Relaxed structures from a DFT study of interstitial C at the coincidence interface of Si-terminated CoSi2(111) with β-Si3N4(0001)

They can include metastable forms and reference structures, such as a clean host or a free molecule. Learned potentials proposed many of the starting structures, and made any amorphous part.

A periodic cell (CCo20N32Si64), relaxed in r2SCAN with the first 26 atoms held:
117
Lattice="7.5171 0 0 -3.7586 6.51 0 3.7586 -2.17 27.2728" pbc="T T T"
Si 3.755 2.171 0.519
Si 0.167 2.176 0.615
Si -1.964 5.275 0.615
Si 1.785 5.571 0.615
Si 9.728 -1.459 23.218
Si 5.142 -1.187 23.218
Si 7.67 2.648 23.218
N -0.004 4.341 23.22
N 2.367 0.247 23.263
N 6.115 1.931 23.263
N 2.783 4.335 23.263
N 8.937 -1.884 24.659
N 5.17 -0.29 24.659
N 8.434 2.176 24.659
Si 2.268 1.125 24.775
Si 5.404 1.406 24.775
N 3.755 2.171 24.774
Si 3.593 3.982 24.775
Si 9.295 -1.256 26.278
Si 5.535 -0.913 26.278
Si 7.711 2.172 26.278
Si 3.755 2.171 26.638
Co 7.246 -2.151 27.038
Co 9.51 0.845 27.038
Co 5.784 1.308 27.038
Co -0.004 4.341 27.212
Si 3.694 0.014 2.099
Si 5.638 3.199 2.099
Si 1.91 3.289 2.101
Si 7.503 -0.003 2.192
Co 0.037 2.177 2.861
Co 3.75 2.169 2.864
Co -1.912 5.378 2.862
Co 1.836 5.462 2.863
Si 1.885 1.063 3.637
Si 5.639 1.109 3.642
Si -0.013 4.341 3.627
Si 3.719 4.338 3.637
Si -0.019 2.166 5.165
Si 3.742 2.164 5.168
Si -1.901 5.425 5.162
Si 1.86 5.424 5.163
Co 1.86 1.09 5.92
Co 5.616 1.073 5.931
Co -0.022 4.343 5.911
Co 3.745 4.336 5.92
Si 3.727 -0.003 6.694
Si 7.502 -0.002 6.697
Si 5.624 3.247 6.686
Si 1.857 3.267 6.673
Si 5.589 1.049 8.208
Si 1.85 1.142 8.187
Si 3.786 4.338 8.205
Si -0.05 4.354 8.196
Co 3.646 -0.008 9.015
Co 7.516 -0.008 9.011
Co 5.654 3.181 8.992
Co 1.866 3.367 8.975
Si 0.096 2.116 9.703
Si 3.7 2.182 9.712
Si -1.962 5.347 9.797
Si 1.828 5.565 9.758
Si 5.956 3.16 11.13
Si 1.782 3.588 11.175
Si 3.497 0.011 11.272
Si 7.48 -0.031 11.35
Co 3.138 2.138 11.962
Co 0.341 2.157 12.135
Co 5.441 -0.72 12.167
Co 5.391 5.027 12.241
C 4.659 2.997 12.421
Si -0.011 4.391 12.602
Si 5.728 1.429 12.947
Si 3.376 4.378 12.923
Si 1.786 0.658 12.952
Si 5.222 -1.082 14.439
Si 0.206 2.532 14.434
N 0.013 4.34 14.455
Si 5.873 5.064 14.467
N 2.324 0.251 14.57
N 6.162 1.867 14.59
N 2.795 4.343 14.56
N 1.006 2.187 15.949
N 5.135 -0.23 15.954
Si 2.385 1.178 15.987
Si 5.321 1.47 15.999
N 3.769 2.164 15.954
Si 3.582 3.852 15.983
N 5.143 4.553 15.956
Si 5.132 -1.155 17.408
N 2.358 0.22 17.427
N 6.155 1.928 17.436
Si 0.201 2.641 17.406
N -0.003 4.339 17.389
N 2.769 4.352 17.425
Si 5.945 5.02 17.412
N 5.155 -0.219 18.866
Si 2.387 1.143 18.886
Si 5.336 1.492 18.89
N 0.998 2.156 18.866
N 3.761 2.168 18.881
Si 3.554 3.869 18.886
N 5.124 4.573 18.868
Si 9.7 -1.493 20.323
Si 5.13 -1.147 20.322
N 2.362 0.218 20.343
N 6.147 1.936 20.345
Si 7.718 2.638 20.322
N -0.002 4.34 20.312
N 2.763 4.352 20.342
N 5.158 -0.226 21.779
Si 2.378 1.158 21.802
Si 5.322 1.482 21.802
N 0.981 2.155 21.781
N 3.757 2.17 21.809
Si 3.568 3.87 21.802
N 5.129 4.583 21.78

A periodic cell (CCo20N32Si64), relaxed in r2SCAN with the first 26 atoms held:
117
Lattice="7.5171 0 0 -3.7586 6.51 0 3.7586 -2.17 27.2728" pbc="T T T"
Si 3.755 2.171 0.519
Si 0.167 2.176 0.615
Si -1.964 5.275 0.615
Si 1.785 5.571 0.615
Si 9.728 -1.459 23.218
Si 5.142 -1.187 23.218
Si 7.67 2.648 23.218
N -0.004 4.341 23.22
N 2.367 0.247 23.263
N 6.115 1.931 23.263
N 2.783 4.335 23.263
N 8.937 -1.884 24.659
N 5.17 -0.29 24.659
N 8.434 2.176 24.659
Si 2.268 1.125 24.775
Si 5.404 1.406 24.775
N 3.755 2.171 24.774
Si 3.593 3.982 24.775
Si 9.295 -1.256 26.278
Si 5.535 -0.913 26.278
Si 7.711 2.172 26.278
Si 3.755 2.171 26.638
Co 7.246 -2.151 27.038
Co 9.51 0.845 27.038
Co 5.784 1.308 27.038
Co -0.004 4.341 27.212
Si 3.699 -0.004 2.096
Si 5.641 3.185 2.096
Si 1.914 3.269 2.099
Si 7.51 -0.02 2.191
Co 3.753 2.147 2.855
Co 0.041 2.158 2.859
Co -1.904 5.362 2.86
Co 1.842 5.442 2.856
Si 1.89 1.042 3.637
Si 5.643 1.088 3.633
Si -0.007 4.321 3.621
Si 3.726 4.315 3.624
Si -0.009 2.127 5.159
Si 3.74 2.122 5.154
Si -1.894 5.382 5.156
Si 1.865 5.387 5.151
Co 1.863 1.041 5.923
Co 5.617 1.034 5.916
Co -0.008 4.303 5.905
Co 3.742 4.29 5.897
Si 5.628 3.207 6.636
Si 7.498 -0.052 6.674
Si 3.734 -0.045 6.692
Si 1.867 3.216 6.676
Si 5.578 0.975 8.199
Si 1.839 1.06 8.203
Si -0.008 4.308 8.193
Si 3.781 4.262 8.172
Co 5.692 3.13 8.914
Co 3.654 -0.055 9.017
Co 7.483 -0.087 8.97
Co 1.88 3.255 8.979
Si 0.057 2.074 9.684
Si 3.772 2.167 9.712
Si -1.955 5.261 9.704
Si 1.811 5.431 9.751
Si 3.357 0.199 11.234
Si 5.867 3.027 11.165
Si 1.973 3.425 11.229
Si 7.449 -0.096 11.259
C 1.609 0.431 11.953
Co 0.337 2.078 12.037
Co 3.934 2.407 12.013
Co 5.413 -0.795 12.124
Co 5.332 4.958 12.149
Si -0.041 4.314 12.5
Si 5.744 1.301 12.918
Si 3.41 4.367 12.985
Si 2.317 1.455 13.264
Si 5.176 -1.067 14.423
N -0.006 4.322 14.375
Si 5.843 5.129 14.388
N 6.21 1.842 14.543
Si 0.26 2.538 14.468
N 2.423 0.305 14.596
N 2.779 4.419 14.597
N 5.103 -0.207 15.947
N 5.157 4.621 15.928
Si 2.424 1.19 16.045
Si 5.341 1.49 15.97
N 1.024 2.187 16.002
N 3.792 2.214 15.962
Si 3.6 3.908 15.991
Si 5.132 -1.131 17.402
N 6.158 1.94 17.428
Si 0.204 2.653 17.431
N 0.006 4.35 17.388
N 2.78 4.389 17.433
Si 5.957 5.038 17.401
N 2.385 0.233 17.467
N 5.153 -0.202 18.868
Si 2.393 1.159 18.913
Si 5.335 1.507 18.884
N 1 2.166 18.888
N 3.762 2.189 18.89
Si 3.56 3.891 18.887
N 5.134 4.583 18.861
Si 9.703 -1.486 20.322
Si 5.132 -1.135 20.32
N 6.145 1.947 20.346
Si 7.716 2.648 20.333
N 0.001 4.349 20.316
N 2.768 4.368 20.344
N 2.366 0.224 20.358
N 5.158 -0.221 21.783
Si 2.379 1.163 21.809
Si 5.321 1.487 21.801
N 0.982 2.159 21.787
N 3.756 2.176 21.814
Si 3.569 3.876 21.801
N 5.131 4.585 21.779

A periodic cell (CCo20N32Si64), relaxed in r2SCAN with the first 26 atoms held:
117
Lattice="7.5171 0 0 -3.7586 6.51 0 3.7586 -2.17 27.2728" pbc="T T T"
Si 3.755 2.171 0.519
Si 0.167 2.176 0.615
Si -1.964 5.275 0.615
Si 1.785 5.571 0.615
Si 9.728 -1.459 23.218
Si 5.142 -1.187 23.218
Si 7.67 2.648 23.218
N -0.004 4.341 23.22
N 2.367 0.247 23.263
N 6.115 1.931 23.263
N 2.783 4.335 23.263
N 8.937 -1.884 24.659
N 5.17 -0.29 24.659
N 8.434 2.176 24.659
Si 2.268 1.125 24.775
Si 5.404 1.406 24.775
N 3.755 2.171 24.774
Si 3.593 3.982 24.775
Si 9.295 -1.256 26.278
Si 5.535 -0.913 26.278
Si 7.711 2.172 26.278
Si 3.755 2.171 26.638
Co 7.246 -2.151 27.038
Co 9.51 0.845 27.038
Co 5.784 1.308 27.038
Co -0.004 4.341 27.212
Si 3.663 0.027 2.099
Si 5.605 3.211 2.099
Si 1.877 3.307 2.104
Si 7.463 0.014 2.194
Co 0.001 2.194 2.862
Co 3.712 2.186 2.865
Co -1.952 5.392 2.861
Co 1.797 5.475 2.873
Si 1.844 1.079 3.636
Si 5.598 1.126 3.642
Si -0.059 4.357 3.635
Si 3.676 4.354 3.651
Si -0.092 2.194 5.165
Si 3.671 2.193 5.168
Si -1.974 5.45 5.163
Si 1.785 5.45 5.173
Co 1.784 1.115 5.918
Co 5.541 1.105 5.932
Co -0.109 4.364 5.924
Co 3.672 4.364 5.939
Si 3.649 0.023 6.694
Si 7.425 0.031 6.703
Si 1.776 3.289 6.664
Si 5.542 3.27 6.715
Si 5.517 1.089 8.204
Si 1.728 1.177 8.195
Si -0.173 4.376 8.214
Si 3.683 4.384 8.223
Co 3.562 0.034 9.004
Co 7.429 0.044 9.026
Co 1.738 3.397 8.953
Co 5.53 3.204 9.054
Si 3.554 2.22 9.626
Si 1.747 5.575 9.695
Si -0.041 2.187 9.82
Si -2.03 5.368 9.781
Si 3.516 -0.001 11.24
Si 1.799 3.655 11.168
Si 7.58 -0.007 11.331
Si 5.447 2.968 11.295
Co 3.202 2.197 11.921
Co 5.502 -0.675 12.129
C 4.771 1.284 12.076
Co 0.513 2.15 12.219
Co 5.478 5.093 12.169
Si -0.024 4.339 12.552
Si 3.472 4.366 12.817
Si 1.903 0.695 12.984
Si 6.243 1.218 13.076
Si 5.294 -1.097 14.409
N 0.069 4.366 14.426
Si 5.909 5.051 14.435
Si 0.325 2.594 14.473
N 2.868 4.332 14.495
N 2.377 0.236 14.587
N 6.268 1.911 14.637
N 5.206 -0.234 15.929
N 3.832 2.157 15.943
Si 3.629 3.847 15.946
N 5.191 4.547 15.937
Si 2.45 1.171 16
Si 5.382 1.469 16.003
N 1.097 2.213 15.98
Si 5.18 -1.157 17.389
N 2.399 0.215 17.434
N 6.205 1.924 17.445
Si 0.25 2.644 17.419
N 0.039 4.341 17.378
N 2.815 4.349 17.397
Si 5.983 5.015 17.402
N 5.189 -0.224 18.853
Si 2.42 1.139 18.893
Si 5.369 1.488 18.888
N 1.033 2.157 18.881
N 3.793 2.164 18.874
Si 3.585 3.867 18.87
N 5.155 4.569 18.857
Si 9.717 -1.496 20.321
Si 5.151 -1.15 20.312
N 2.383 0.215 20.348
N 6.168 1.933 20.348
Si 7.737 2.637 20.327
N 0.016 4.338 20.308
N 2.785 4.35 20.328
N 5.17 -0.23 21.774
Si 2.387 1.157 21.805
Si 5.331 1.479 21.8
N 0.992 2.156 21.787
N 3.766 2.169 21.807
Si 3.575 3.87 21.799
N 5.137 4.582 21.776

A periodic cell (CCo20N32Si64), relaxed in r2SCAN with the first 26 atoms held:
117
Lattice="7.5171 0 0 -3.7586 6.51 0 3.7586 -2.17 27.2728" pbc="T T T"
Si 3.755 2.171 0.519
Si 0.167 2.176 0.615
Si -1.964 5.275 0.615
Si 1.785 5.571 0.615
Si 9.728 -1.459 23.218
Si 5.142 -1.187 23.218
Si 7.67 2.648 23.218
N -0.004 4.341 23.22
N 2.367 0.247 23.263
N 6.115 1.931 23.263
N 2.783 4.335 23.263
N 8.937 -1.884 24.659
N 5.17 -0.29 24.659
N 8.434 2.176 24.659
Si 2.268 1.125 24.775
Si 5.404 1.406 24.775
N 3.755 2.171 24.774
Si 3.593 3.982 24.775
Si 9.295 -1.256 26.278
Si 5.535 -0.913 26.278
Si 7.711 2.172 26.278
Si 3.755 2.171 26.638
Co 7.246 -2.151 27.038
Co 9.51 0.845 27.038
Co 5.784 1.308 27.038
Co -0.004 4.341 27.212
Si 3.712 0.042 2.092
Si 5.653 3.233 2.096
Si 1.923 3.322 2.092
Si 7.52 0.029 2.187
Co 0.052 2.212 2.847
Co 3.768 2.201 2.841
Co -1.892 5.411 2.853
Co 1.855 5.498 2.859
Si 1.905 1.102 3.601
Si 5.659 1.152 3.621
Si 0.009 4.376 3.615
Si 3.737 4.37 3.624
Si 0.019 2.238 5.135
Si 3.767 2.231 5.13
Si -1.872 5.473 5.144
Si 1.893 5.491 5.152
Co 1.888 1.154 5.87
Co 5.656 1.182 5.905
Co 0.009 4.393 5.905
Co 3.776 4.382 5.91
Si 3.772 0.072 6.582
Si 7.528 0.063 6.607
Si 1.891 3.326 6.662
Si 5.658 3.334 6.72
Si 1.883 1.223 8.133
Si 5.665 1.239 8.182
Si 0.045 4.416 8.179
Si 3.77 4.399 8.183
Co 3.803 0.132 8.829
Co 7.493 0.09 8.867
Co 1.903 3.363 9
Co 5.689 3.368 9.125
Si -1.849 5.608 9.398
Si 3.769 2.226 9.714
Si 1.862 5.541 9.731
Si 0.073 2.178 9.78
Si 3.661 -0.01 11.109
Si 7.486 -0.036 11.143
Si 1.976 3.362 11.237
Si 5.702 2.922 11.353
Co -1.789 5.113 11.494
Co 3.67 2.052 11.986
Co 5.521 -0.906 12.13
Co 0.343 1.99 12.171
Si 0.026 4.234 12.457
Si 5.782 1.141 12.943
Si 1.641 0.383 13.014
Si 3.344 4.146 13.057
C 4.857 5.062 13.2
N -0.08 4.245 14.347
Si 0.16 2.438 14.403
Si 1.408 5.306 14.433
N 6.077 1.811 14.544
N 2.498 0.176 14.57
N 2.64 4.146 14.659
Si 5.871 5 14.651
N 5.117 -0.311 15.942
N 0.954 2.066 15.924
Si 2.387 1.113 15.975
Si 5.29 1.393 15.989
N 3.755 2.112 16.028
Si 3.529 3.786 16.049
N 5.086 4.515 16.071
Si 5.105 -1.206 17.418
N 2.357 0.176 17.445
N 6.136 1.862 17.423
Si 0.18 2.569 17.389
N -0.028 4.277 17.378
N 2.731 4.3 17.482
Si 5.928 4.98 17.484
N 5.126 -0.253 18.868
Si 2.379 1.113 18.891
Si 5.321 1.456 18.887
N 0.982 2.117 18.861
N 3.75 2.138 18.91
Si 3.537 3.835 18.925
N 5.106 4.539 18.922
Si 5.117 -1.166 20.331
N 6.142 1.909 20.338
Si 7.709 2.614 20.315
N -0.012 4.317 20.317
Si 9.695 -1.51 20.352
N 2.356 0.199 20.357
N 2.747 4.333 20.368
N 5.15 -0.233 21.781
Si 2.374 1.153 21.803
Si 5.32 1.474 21.802
N 0.975 2.145 21.78
N 3.755 2.161 21.818
Si 3.564 3.858 21.815
N 5.125 4.568 21.799

A periodic cell (CCo20N32Si64), relaxed in r2SCAN with the first 26 atoms held:
117
Lattice="7.5171 0 0 -3.7586 6.51 0 3.7586 -2.17 27.2728" pbc="T T T"
Si 3.755 2.171 0.519
Si 0.167 2.176 0.615
Si -1.964 5.275 0.615
Si 1.785 5.571 0.615
Si 9.728 -1.459 23.218
Si 5.142 -1.187 23.218
Si 7.67 2.648 23.218
N -0.004 4.341 23.22
N 2.367 0.247 23.263
N 6.115 1.931 23.263
N 2.783 4.335 23.263
N 8.937 -1.884 24.659
N 5.17 -0.29 24.659
N 8.434 2.176 24.659
Si 2.268 1.125 24.775
Si 5.404 1.406 24.775
N 3.755 2.171 24.774
Si 3.593 3.982 24.775
Si 9.295 -1.256 26.278
Si 5.535 -0.913 26.278
Si 7.711 2.172 26.278
Si 3.755 2.171 26.638
Co 7.246 -2.151 27.038
Co 9.51 0.845 27.038
Co 5.784 1.308 27.038
Co -0.004 4.341 27.212
Si 3.744 0.063 2.105
Si 5.689 3.249 2.11
Si 1.957 3.338 2.099
Si 7.562 0.05 2.199
Co 0.094 2.233 2.866
Co 3.807 2.219 2.864
Co -1.851 5.431 2.866
Co 1.895 5.524 2.869
Si 1.948 1.122 3.639
Si 0.054 4.401 3.638
Si 3.78 4.393 3.649
Si 5.707 1.174 3.66
Si 0.092 2.272 5.167
Si 3.842 2.261 5.168
Si -1.806 5.508 5.169
Si 1.964 5.529 5.179
Co 1.956 1.182 5.922
Co 0.081 4.437 5.934
Co 3.846 4.426 5.941
Co 5.744 1.207 5.957
Si 3.854 0.114 6.652
Si 7.609 0.094 6.709
Si 1.97 3.363 6.698
Si 5.736 3.37 6.745
Si 1.988 1.263 8.201
Si 5.802 1.257 8.245
Si 0.144 4.493 8.216
Si 3.874 4.455 8.223
Co 3.924 0.21 8.918
Co 7.639 0.103 9.027
Co 1.998 3.419 9.019
Co 5.786 3.416 9.114
Si -1.678 5.641 9.507
Si 0.16 2.249 9.806
Si 3.883 2.329 9.782
Si 1.966 5.597 9.796
Si 3.762 0.223 11.212
Si 2.01 3.392 11.251
Si 7.544 0.121 11.359
Si 5.852 3.182 11.402
Co -1.798 5.434 11.647
Co 0.286 2.212 12.15
Co 3.892 2.331 12.123
Co 5.581 -0.786 12.164
Si 0.087 4.439 12.46
Si 2.022 0.914 12.834
Si 5.81 1.264 12.932
C 4.946 4.116 12.972
Si 3.212 4.369 13.062
N -0.105 4.328 14.336
N 2.127 0.107 14.446
Si 0.139 2.509 14.391
Si 5.109 -1.119 14.466
Si 5.738 4.874 14.459
N 6.112 1.787 14.576
N 2.615 4.265 14.662
Si 2.273 1.058 15.895
N 0.935 2.136 15.909
N 3.664 2.064 15.892
N 5.031 -0.274 15.969
Si 5.242 1.42 15.978
Si 3.475 3.753 16.019
N 5.052 4.45 15.987
Si 5.064 -1.207 17.418
N 2.27 0.159 17.386
N 6.086 1.881 17.413
Si 0.14 2.583 17.374
N -0.068 4.284 17.369
Si 5.874 4.957 17.411
N 2.698 4.295 17.459
Si 2.334 1.098 18.845
N 0.944 2.11 18.84
N 5.105 -0.258 18.866
Si 5.289 1.453 18.88
N 3.711 2.124 18.86
Si 3.508 3.827 18.903
N 5.079 4.527 18.884
Si 9.673 -1.518 20.321
Si 5.101 -1.173 20.329
N 2.331 0.194 20.326
N 6.114 1.911 20.329
Si 7.687 2.608 20.305
N -0.03 4.311 20.307
N 2.733 4.325 20.358
N 5.143 -0.237 21.778
Si 2.361 1.144 21.786
Si 5.311 1.472 21.802
N 0.96 2.137 21.769
N 3.743 2.156 21.805
Si 3.558 3.856 21.807
N 5.119 4.57 21.789

A slab (CCo20N32Si64), relaxed in r2SCAN with the first 26 atoms held:
117
Lattice="7.5171 0 0 -3.7586 6.51 0 0 0 38.84" pbc="T T F"
Si 0.153 2.648 15.513
N -0.004 4.341 15.516
Si -1.548 5.051 15.513
Si 1.383 5.323 15.513
N 2.367 0.247 15.559
N 6.115 1.93 15.559
N 2.783 4.335 15.559
N 0.917 2.176 16.954
N -2.339 4.626 16.954
N 1.41 6.22 16.954
Si 2.268 1.125 17.071
Si 5.404 1.406 17.071
N 3.755 2.171 17.07
Si 3.593 3.981 17.071
Si 0.194 2.171 18.574
Si -1.982 5.254 18.574
Si 1.775 5.597 18.574
Si 3.755 2.171 18.934
Co 1.993 0.845 19.334
Co 5.784 1.308 19.334
Co 3.487 4.359 19.334
Co -0.004 4.341 19.508
Si 7.513 0.001 20.088
Si 3.926 0.006 20.184
Si 1.795 3.105 20.184
Si 5.544 3.401 20.184
C 4.071 4.799 5.921
N -0.177 4.274 6.454
N 3.082 4.583 6.591
Si 0.655 5.848 6.642
N 6.118 1.843 6.746
N 2.668 0.041 6.842
Si -1.744 4.978 6.801
Si -0.056 2.687 6.967
N 3.761 2.19 8.145
Si 2.436 1.113 8.17
Si 5.354 1.464 8.178
N 1.051 2.194 8.178
N 1.294 6.277 8.241
Si 3.563 3.869 8.26
N -2.4 4.553 8.329
N -0.014 4.31 9.647
N 2.352 0.237 9.692
N 6.169 1.884 9.682
Si 0.21 2.61 9.696
N 2.741 4.352 9.689
Si -1.571 5.034 9.733
Si 1.345 5.36 9.672
Si 5.34 1.477 11.145
N 3.77 2.175 11.134
N 1.38 6.278 11.147
Si 2.398 1.147 11.157
N 1.004 2.155 11.154
Si 3.55 3.874 11.16
N -2.402 4.589 11.173
N 2.371 0.226 12.626
N 6.145 1.924 12.616
Si 0.195 2.634 12.609
N -0.01 4.336 12.596
N 2.758 4.346 12.624
Si -1.579 5.026 12.623
Si 1.367 5.359 12.608
Si 2.379 1.159 14.093
Si 5.326 1.48 14.088
N 0.977 2.153 14.07
N 3.759 2.171 14.094
Si 3.565 3.872 14.092
N -2.391 4.589 14.075
N 1.401 6.28 14.069
Si 1.885 1.032 21.672
Si 5.675 1.132 21.671
Si 3.699 4.364 21.671
Si -0.006 4.347 21.767
Co 3.807 0.013 22.447
Co 7.51 0.004 22.445
Co 1.854 3.208 22.444
Co 5.599 3.304 22.446
Si -0.038 2.17 23.227
Si 3.754 2.174 23.22
Si 1.892 5.4 23.226
Si -1.871 5.457 23.227
Si 3.761 0.009 24.758
Si 7.51 0.008 24.757
Si 1.868 3.254 24.756
Si 5.625 3.271 24.758
Co -0.015 2.179 25.517
Co 3.751 2.179 25.517
Co -1.883 5.442 25.517
Co 1.877 5.426 25.515
Si 1.869 1.1 26.286
Si 5.63 1.091 26.285
Si -0.007 4.351 26.288
Si 3.756 4.353 26.285
Si -0.009 2.193 27.82
Si 3.75 2.193 27.823
Si -1.886 5.45 27.821
Si 1.874 5.447 27.819
Co 1.871 1.108 28.586
Co 5.628 1.104 28.587
Co -0.007 4.361 28.587
Co 3.754 4.359 28.587
Si -0.007 0.017 29.376
Si 3.749 0.016 29.374
Si -1.885 3.271 29.375
Si 1.872 3.274 29.374
Si 1.871 1.116 30.889
Si 5.631 1.115 30.889
Si -0.007 4.371 30.89
Si 3.751 4.371 30.889
Co -0.007 0.03 31.665
Co 3.751 0.03 31.661
Co -1.886 3.285 31.662
Co 1.872 3.285 31.662
Si -0.007 2.198 32.32
Si 3.752 2.198 32.316
Si -1.887 5.453 32.318
Si 1.872 5.454 32.319

A slab (Co20N32Si64), relaxed in r2SCAN with the first 26 atoms held:
116
Lattice="7.5171 0 0 -3.7586 6.51 0 0 0 38.84" pbc="T T F"
Si 0.153 2.648 15.513
N -0.004 4.341 15.516
Si -1.548 5.051 15.513
Si 1.383 5.323 15.513
N 2.367 0.247 15.559
N 6.115 1.93 15.559
N 2.783 4.335 15.559
N 0.917 2.176 16.954
N -2.339 4.626 16.954
N 1.41 6.22 16.954
Si 2.268 1.125 17.071
Si 5.404 1.406 17.071
N 3.755 2.171 17.07
Si 3.593 3.981 17.071
Si 0.194 2.171 18.574
Si -1.982 5.254 18.574
Si 1.775 5.597 18.574
Si 3.755 2.171 18.934
Co 1.993 0.845 19.334
Co 5.784 1.308 19.334
Co 3.487 4.359 19.334
Co -0.004 4.341 19.508
Si 7.513 0.001 20.088
Si 3.926 0.006 20.184
Si 1.795 3.105 20.184
Si 5.544 3.401 20.184
N 0.288 4.205 6.242
N 6.198 1.862 6.736
N 3.44 4.825 6.69
Si 0.003 2.749 6.921
N -1.274 6.472 6.912
Si -2.543 5.307 7.002
Si 0.232 5.596 7.031
Si 5.358 1.5 8.111
N 3.745 2.172 8.086
Si 2.407 1.154 8.239
N 1.027 2.169 8.212
Si 3.586 3.88 8.156
N 1.207 6.297 8.218
N -2.292 4.412 8.417
N 2.788 4.372 9.646
N 2.35 0.221 9.719
N 6.157 1.861 9.662
Si 0.199 2.587 9.692
N 0.037 4.309 9.655
Si 1.396 5.355 9.668
Si -1.53 5.007 9.777
Si 5.336 1.477 11.13
N 3.764 2.173 11.123
Si 3.563 3.877 11.13
N 1.391 6.276 11.138
Si 2.393 1.146 11.172
N 0.993 2.143 11.159
N -2.379 4.568 11.201
N 2.376 0.224 12.638
N 6.139 1.924 12.611
Si 0.19 2.631 12.609
N -0.002 4.336 12.604
N 2.769 4.346 12.608
Si -1.571 5.023 12.641
Si 1.377 5.357 12.601
Si 2.378 1.162 14.096
Si 5.325 1.479 14.083
N 0.975 2.152 14.072
N 3.759 2.172 14.097
Si 3.564 3.872 14.084
N -2.392 4.587 14.084
N 1.406 6.278 14.066
Si 1.884 1.033 21.672
Si 5.675 1.132 21.671
Si 3.699 4.364 21.671
Si -0.006 4.347 21.768
Co 3.806 0.013 22.446
Co 7.51 0.004 22.446
Co 1.854 3.208 22.443
Co 5.599 3.303 22.446
Si -0.038 2.17 23.227
Si 3.754 2.173 23.22
Si 1.891 5.4 23.227
Si -1.872 5.457 23.228
Si 3.76 0.009 24.758
Si 7.51 0.008 24.757
Si 1.868 3.253 24.756
Si 5.625 3.271 24.758
Co -0.016 2.178 25.517
Co 3.751 2.179 25.517
Co -1.883 5.442 25.518
Co 1.876 5.426 25.516
Si 1.869 1.1 26.286
Si 5.63 1.09 26.286
Si -0.007 4.351 26.288
Si 3.755 4.353 26.286
Si -0.01 2.192 27.821
Si 3.75 2.193 27.824
Si -1.886 5.449 27.822
Si 1.873 5.447 27.82
Co 1.871 1.107 28.587
Co 5.627 1.103 28.587
Co -0.007 4.36 28.588
Co 3.754 4.359 28.587
Si -0.008 0.017 29.377
Si 3.749 0.016 29.375
Si -1.886 3.27 29.376
Si 1.872 3.273 29.375
Si 1.871 1.115 30.889
Si 5.63 1.115 30.889
Si -0.007 4.37 30.891
Si 3.751 4.371 30.889
Co -0.008 0.03 31.665
Co 3.75 0.03 31.662
Co -1.886 3.285 31.663
Co 1.872 3.285 31.662
Si -0.008 2.197 32.32
Si 3.752 2.197 32.317
Si -1.887 5.452 32.319
Si 1.871 5.453 32.319

A slab (CCo20N32Si64), relaxed in r2SCAN with the first 26 atoms held:
117
Lattice="7.5171 0 0 -3.7586 6.51 0 0 0 38.84" pbc="T T F"
Si 0.153 2.648 15.513
N -0.004 4.341 15.516
Si -1.548 5.051 15.513
Si 1.383 5.323 15.513
N 2.367 0.247 15.559
N 6.115 1.93 15.559
N 2.783 4.335 15.559
N 0.917 2.176 16.954
N -2.339 4.626 16.954
N 1.41 6.22 16.954
Si 2.268 1.125 17.071
Si 5.404 1.406 17.071
N 3.755 2.171 17.07
Si 3.593 3.981 17.071
Si 0.194 2.171 18.574
Si -1.982 5.254 18.574
Si 1.775 5.597 18.574
Si 3.755 2.171 18.934
Co 1.993 0.845 19.334
Co 5.784 1.308 19.334
Co 3.487 4.359 19.334
Co -0.004 4.341 19.508
Si 7.513 0.001 20.088
Si 3.926 0.006 20.184
Si 1.795 3.105 20.184
Si 5.544 3.401 20.184
N -0.004 4.341 6.497
N 2.315 0.265 6.725
N 6.125 1.877 6.725
N 2.824 4.371 6.725
Si -0.029 2.67 6.979
Si -1.438 5.198 6.979
Si 1.456 5.154 6.979
Si 2.369 1.163 8.145
Si 5.32 1.474 8.145
Si 3.575 3.875 8.145
N 3.755 2.171 8.187
N 1.012 2.252 8.244
N -2.32 4.505 8.245
N 1.297 6.265 8.244
N 2.315 0.241 9.673
N 6.146 1.889 9.673
Si 0.178 2.627 9.724
N -0.004 4.341 9.68
N 2.804 4.382 9.673
Si -1.579 5.04 9.724
Si 1.389 5.355 9.724
Si 2.382 1.146 11.144
Si 5.329 1.495 11.144
N 3.755 2.171 11.148
Si 3.553 3.872 11.144
N 0.991 2.161 11.165
N -2.389 4.569 11.165
N 1.386 6.293 11.165
N 2.361 0.224 12.619
N 6.138 1.937 12.619
Si 0.192 2.638 12.618
N -0.004 4.341 12.608
N 2.766 4.352 12.619
Si -1.576 5.023 12.618
Si 1.373 5.362 12.618
Si 2.377 1.156 14.087
Si 5.322 1.484 14.087
N 0.976 2.151 14.074
N 3.755 2.171 14.098
Si 3.565 3.872 14.087
N -2.39 4.587 14.074
N 1.403 6.284 14.074
Si 1.885 1.032 21.677
Si 5.673 1.131 21.675
Si 3.697 4.361 21.673
Si -0.008 4.348 21.767
Co 7.508 0.002 22.444
Co 1.852 3.209 22.442
Co 5.596 3.304 22.445
Co 3.805 0.015 22.451
Si -0.041 2.17 23.221
Si 3.75 2.176 23.224
Si 1.889 5.4 23.227
Si -1.873 5.458 23.23
Si 3.756 0.01 24.764
Si 7.505 0.004 24.756
Si 1.863 3.252 24.755
Si 5.621 3.271 24.759
Co -0.019 2.171 25.503
Co 3.746 2.182 25.524
Co -1.891 5.441 25.523
Co 1.873 5.423 25.518
Si 1.864 1.097 26.302
Si 5.625 1.089 26.296
Si -0.015 4.341 26.296
Si 3.75 4.349 26.313
Si -0.016 2.173 27.797
Si 3.745 2.2 27.824
Si -1.897 5.438 27.824
Si 1.856 5.429 27.815
Co 1.874 1.107 28.611
Co 5.623 1.093 28.597
Co -0.022 4.325 28.595
Co 3.735 4.371 28.634
Si 0.001 6.479 29.348
Si -0.013 0.031 29.376
Si 1.863 3.279 29.381
Si 5.61 3.262 29.392
Si 1.931 1.035 30.837
Si 5.551 1.111 30.849
Si -0.081 4.311 30.871
Si 3.683 4.441 30.927
Co -0.011 0.167 31.744
Co 1.839 3.258 31.728
Co 5.478 3.304 31.695
Co -0.029 6.469 31.674
C 0.769 1.878 32.093
Si 3.713 2.111 32.317
Si -1.917 5.439 32.292
Si 1.878 5.469 32.282
Si -0.816 1.952 32.961
